Relaxed surfaces of Ag4AlGa3Te8 (P-4)

Miller indices refer to the conventional cell with roughly a = 6.3 Å, c = 12.1 Å. A slab's termination, or an adsorbate's site, needn't be the most stable one. Unless it was free, the lattice is the bulk crystal's, which may come from another functional.

A (101) slab (8 Ag, 2 Al, 6 Ga and 16 Te atoms), relaxed in r2SCAN+rVV10 with the first 14 atoms held:
32
Lattice="6.3305 0 0 0 13.6075 0 0 0 27.0056" pbc="T T F"
Ga 0 1.201 11.407
Ga 3.165 7.989 11.399
Te 1.581 5.981 12.002
Te 4.75 12.787 11.99
Ag 3.165 3.859 12.804
Ag 0 10.662 12.804
Te 1.468 1.789 13.506
Te 4.622 8.598 13.504
Ag 0 6.53 14.207
Ag 3.165 13.323 14.202
Te 4.75 4.401 15.006
Te 1.581 11.197 15.014
Ga 0 2.386 15.606
Al 3.165 9.19 15.606
Te 4.149 11.34 7.666
Ag 6.278 12.648 8.462
Ag 5.831 9.799 9.197
Te 4.6 7.268 9.325
Te 1.723 0.719 9.461
Al 3.199 12.166 9.919
Te 4.734 3.147 10.547
Ga 5.843 5.435 10.602
Te 1.724 10.091 10.745
Te 4.876 0.298 16.265
Ga 2.682 4.949 16.409
Te 1.574 7.241 16.467
Ga 0.03 11.827 17.083
Te 4.89 9.66 17.544
Te 1.435 3.116 17.68
Ag 2.687 0.594 17.845
Ag 3.099 11.309 18.556
Te 0.99 12.654 19.334

A (101) slab (8 Ag, 2 Al, 6 Ga and 16 Te atoms), relaxed in r2SCAN+rVV10 with the first 12 atoms held:
32
Lattice="6.3305 0 0 0 13.6075 0 0 0 24.8054" pbc="T T F"
Te 4.862 3.263 10.701
Te 1.708 10.068 10.706
Ga 0 1.201 11.407
Ga 3.165 7.989 11.399
Te 1.581 5.981 12.002
Te 4.75 12.787 11.99
Ag 3.165 3.859 12.804
Ag 0 10.662 12.804
Te 1.468 1.789 13.506
Te 4.622 8.598 13.504
Ag 0 6.53 14.207
Ag 3.165 13.323 14.202
Te 0.919 4.621 7.579
Te 4.074 11.419 7.572
Ag 3.023 6.031 8.206
Ag 6.158 12.839 8.251
Ag 2.788 3.198 8.945
Ag 5.931 10.009 8.979
Te 4.86 7.423 9.448
Te 1.698 0.621 9.455
Ga 0.072 5.301 9.934
Al 3.233 12.103 9.922
Te 4.834 4.343 14.953
Te 1.664 11.138 14.959
Ga 6.304 2.2 15.638
Al 3.138 9.009 15.642
Ga 2.708 4.793 16.304
Ga 5.861 11.589 16.301
Te 4.726 0.276 16.475
Te 1.562 7.084 16.487
Te 1.602 2.873 17.542
Te 4.756 9.678 17.55

A (110) slab (12 Ag, 3 Al, 9 Ga and 24 Te atoms), relaxed in r2SCAN+rVV10 with the first 16 atoms held:
48
Lattice="8.9527 0 0 0 12.0453 0 0 0 25.7683" pbc="T T F"
Te 4.567 1.502 11.676
Te 0.08 7.528 11.681
Ag 2.238 3.005 11.764
Ga 6.715 3.02 11.764
Te 4.397 7.528 11.846
Ga 2.238 9.026 11.764
Ag 6.715 9.04 11.764
Te 8.863 1.502 11.851
Te 6.632 4.518 13.922
Te 2.151 10.543 13.912
Al 0 0 14.002
Ag 4.476 0 14.002
Ag 0 6.023 14.002
Ga 4.476 6.023 14.002
Te 2.32 4.518 14.082
Te 6.802 10.543 14.092
Te 0.166 1.458 6.747
Te 4.641 7.489 6.75
Te 4.399 1.365 7.347
Te 8.879 7.379 7.349
Ga 2.115 2.509 7.921
Ga 6.601 8.534 7.913
Ag 6.925 2.45 7.978
Ag 2.438 8.483 7.963
Ag 0.071 0.38 9.277
Ag 4.534 6.404 9.275
Te 2.295 4.578 9.469
Ga 0.05 5.969 9.545
Te 6.773 10.607 9.458
Al 4.53 11.999 9.535
Te 6.758 4.589 9.665
Te 2.292 10.614 9.674
Te 0.026 1.583 16.088
Te 4.53 7.6 16.096
Ga 2.272 2.963 16.221
Ga 6.776 8.972 16.221
Te 4.5 1.551 16.321
Te 0.087 7.614 16.287
Ag 6.74 3.384 16.489
Ag 2.353 9.467 16.515
Ag 4.683 5.469 17.796
Ga 8.853 5.553 17.845
Ag 0.167 11.504 17.792
Al 4.294 11.469 17.797
Te 2.169 4.381 18.413
Te 6.594 10.39 18.406
Te 6.897 4.493 19.001
Te 2.347 10.506 19.058

A (102) slab (12 Ag, 3 Al, 9 Ga and 24 Te atoms), relaxed in r2SCAN+rVV10 with the first 16 atoms held:
48
Lattice="6.3305 0 0 0 17.4754 0 0 0 25.4815" pbc="T T F"
Te 4.75 10.575 11.563
Te 4.75 1.666 11.731
Ag 0 3.938 11.657
Te 4.622 6.122 11.654
Ag 0 8.302 11.653
Ga 0 12.677 11.659
Te 4.862 14.857 11.652
Ga 0 17.04 11.653
Ga 3.165 1.635 13.828
Te 1.708 3.826 13.838
Al 3.165 6.009 13.834
Ag 3.165 10.374 13.83
Te 1.468 12.562 13.836
Ag 3.165 14.747 13.834
Te 1.581 17.014 13.755
Te 1.581 8.1 13.918
Te 4.635 15.256 6.784
Te 4.872 1.944 7.083
Te 4.374 10.713 7.075
Te 4.643 6.145 7.336
Ag 5.669 12.975 7.918
Ga 5.848 17.139 7.867
Ag 5.798 8.598 7.951
Ga 5.945 4.066 8.069
Ag 3.498 14.756 9.238
Ag 3.265 1.687 9.361
Al 3.256 10.637 9.355
Te 1.717 4.033 9.493
Ga 3.138 6.306 9.491
Te 1.711 8.463 9.49
Te 1.581 12.709 9.543
Te 1.513 17.001 9.498
Te 4.77 5.945 15.925
Te 4.654 1.687 16
Te 4.866 10.227 16.001
Ga 6.301 12.377 15.989
Te 4.889 14.664 15.998
Ga 0.087 8.047 16.133
Ag 0.111 17.019 16.135
Ag 0.376 3.892 16.271
Ga 2.778 14.632 17.412
Al 2.628 1.559 17.599
Ag 2.542 5.704 17.567
Ag 2.659 10.104 17.58
Te 1.478 12.551 18.145
Te 1.234 7.97 18.398
Te 1.7 16.75 18.423
Te 1.468 3.44 18.748

A (103) slab (16 Ag, 4 Al, 12 Ga and 32 Te atoms), relaxed in r2SCAN+rVV10 with the first 32 atoms held:
64
Lattice="6.3305 0 0 0 22.4893 0 0 0 29.2348" pbc="T T F"
Te 1.581 0.468 11.498
Te 4.75 11.723 11.495
Ag 3.165 2.715 11.853
Ag 0 13.966 11.863
Te 1.468 4.86 12.283
Te 4.622 16.11 12.284
Ag 3.165 7.004 12.705
Ag 0 18.249 12.705
Te 1.581 9.244 13.068
Te 4.75 20.496 13.059
Ga 3.165 11.286 13.546
Ga 0 0.05 13.56
Te 4.862 2.19 13.977
Te 1.708 13.433 13.981
Ga 0 4.331 14.401
Al 3.165 15.576 14.401
Te 4.75 6.377 14.886
Te 1.581 17.611 14.889
Ag 3.165 19.859 15.243
Ag 0 8.62 15.254
Te 4.622 10.764 15.674
Te 1.468 22.004 15.674
Ag 3.165 1.658 16.096
Ag 0 12.903 16.096
Te 4.75 15.15 16.45
Te 1.581 3.898 16.458
Ga 3.165 5.94 16.937
Ga 0 17.193 16.951
Te 1.708 8.087 17.372
Te 4.862 19.333 17.367
Al 3.165 10.23 17.791
Ga 0 21.475 17.791
Te 2.256 1.022 7.621
Te 1.609 5.416 8.125
Te 4.107 21.651 8.621
Te 1.249 10.16 8.682
Al 2.776 3.251 8.901
Ag 2.62 7.871 9.071
Ag 6.289 0.653 9.26
Te 1.351 14.673 9.479
Te 5.104 3.149 9.864
Ag 2.524 12.253 9.928
Ga 6.328 5.47 10.204
Te 1.578 18.832 10.422
Te 4.868 7.553 10.59
Ga 2.561 16.46 10.719
Ga 0.097 9.722 10.905
Al 3.115 20.89 11.024
Te 1.723 12.43 18.221
Ag 5.921 3.361 18.272
Te 4.681 0.944 18.393
Ag 5.792 7.559 18.819
Ag 3.277 14.729 18.786
Te 1.461 16.82 19.117
Te 4.289 5.363 19.192
Ga 1.993 1.709 19.262
Ga 5.961 12.066 19.607
Ag 3.332 19.112 19.681
Te 4.675 9.879 19.911
Te 1.602 21.296 19.856
Ga 5.746 16.317 20.612
Ag 5.944 19.859 20.873
Te 4.833 13.926 20.987
Te 4.445 17.962 21.989

A (110) slab (24 Ag, 6 Al, 18 Ga and 48 Te atoms), relaxed in r2SCAN+rVV10 with the first 48 atoms held:
96
Lattice="8.9527 0 0 0 24.0906 0 0 0 28.0035" pbc="T T F"
Te 4.567 1.502 11.676
Te 0.08 7.528 11.681
Te 4.567 13.547 11.676
Te 0.08 19.573 11.681
Ag 2.238 3.005 11.764
Ga 6.715 3.02 11.764
Te 4.397 7.528 11.846
Ga 2.238 9.026 11.764
Ag 6.715 9.04 11.764
Ag 2.238 15.051 11.764
Ga 6.715 15.065 11.764
Te 4.397 19.573 11.846
Ga 2.238 21.071 11.764
Ag 6.715 21.085 11.764
Te 8.863 1.502 11.851
Te 8.863 13.547 11.851
Te 6.632 4.518 13.922
Te 2.151 10.543 13.912
Te 6.632 16.563 13.922
Te 2.151 22.589 13.912
Al 0 0 14.002
Ag 4.476 0 14.002
Ag 0 6.023 14.002
Ga 4.476 6.023 14.002
Al 0 12.045 14.002
Ag 4.476 12.045 14.002
Ag 0 18.068 14.002
Ga 4.476 18.068 14.002
Te 2.32 4.518 14.082
Te 6.802 10.543 14.092
Te 2.32 16.563 14.082
Te 6.802 22.589 14.092
Te 0.09 1.502 16.153
Ga 2.238 3.02 16.24
Ag 6.715 3.005 16.24
Te 4.556 7.528 16.158
Ag 2.238 9.04 16.24
Ga 6.715 9.026 16.24
Te 0.09 13.547 16.153
Ga 2.238 15.065 16.24
Ag 6.715 15.051 16.24
Te 4.556 19.573 16.158
Ag 2.238 21.085 16.24
Ga 6.715 21.071 16.24
Te 4.386 1.502 16.327
Te 8.873 7.528 16.322
Te 4.386 13.547 16.327
Te 8.873 19.573 16.322
Te 4.449 7.252 6.658
Te 0.199 1.361 6.894
Te 8.794 7.272 7.347
Te 4.424 1.261 7.453
Ga 6.413 8.12 7.931
Ga 2.174 2.397 7.983
Ag 2.37 8.333 7.989
Ag 6.924 2.262 8.099
Te 6.632 10.524 9.019
Te 2.122 16.224 9.172
Ag 4.586 6.33 9.274
Te 6.693 22.394 9.34
Ag 8.846 0.067 9.373
Te 2.324 4.556 9.487
Te 6.785 4.539 9.639
Ga 0.074 5.889 9.565
Te 2.259 10.553 9.589
Te 6.844 16.429 9.561
Te 2.307 22.543 9.646
Al 4.619 23.841 9.631
Ag 4.3 17.433 10.173
Ga 0.218 17.5 10.168
Al 4.587 11.432 10.256
Ag 8.618 10.999 10.853
Ag 0.335 23.044 17.151
Al 4.366 23.477 17.748
Ag 4.653 5.388 17.83
Ga 8.735 5.455 17.836
Te 2.108 4.383 18.443
Te 6.646 10.498 18.357
Al 4.334 11.796 18.372
Te 2.168 16.584 18.365
Ga 8.879 17.934 18.438
Te 6.694 22.598 18.415
Te 6.629 16.601 18.516
Ag 0.107 12.112 18.63
Te 2.26 10.349 18.664
Ag 4.367 18.375 18.729
Te 6.831 4.179 18.832
Te 2.32 22.569 18.984
Ag 2.029 14.307 19.905
Ga 6.779 14.443 20.02
Ag 6.583 20.378 20.014
Ga 2.54 20.166 20.072
Te 4.529 13.307 20.551
Te 0.159 19.317 20.657
Te 8.754 13.406 21.11
Te 4.503 19.297 21.345
